Relaxed crystal structures

LiCuI2 (P3m1), relaxed in r2SCAN+rVV10:
{"group": "P3m1", "cell": {"a": 4.312, "c": 7.196}, "sites": [["Li", "1a", 0, 0, 0], ["Cu", "1b", "1/3", "2/3", 0.4954], ["I", "1a", 0, 0, 0.3814], ["I", "1b", "1/3", "2/3", 0.8583]]}

TlAuI2 (I4/mcm), relaxed in r2SCAN+rVV10:
{"group": "I4/mcm", "cell": {"a": 8.466, "c": 8.1}, "sites": [["Tl", "4a", 0, 0, 0.25], ["Au", "4d", 0, 0.5, 0], ["I", "8h", 0.2143, 0.7143, 0]]}

TlAuI2 (I-42m), relaxed in r2SCAN+rVV10:
{"group": "I-42m", "cell": {"a": 8.401, "c": 8.235}, "sites": [["Tl", "4c", 0, 0.5, 0], ["Au", "4e", 0, 0, 0.1788], ["I", "8i", 0.2157, 0.2157, 0.2226]]}

CsAuI2 (I-42m), relaxed in r2SCAN+rVV10:
{"group": "I-42m", "cell": {"a": 8.817, "c": 8.856}, "sites": [["Cs", "4c", 0, 0.5, 0], ["Au", "4e", 0, 0, 0.173], ["I", "8i", 0.2044, 0.2044, 0.2243]]}
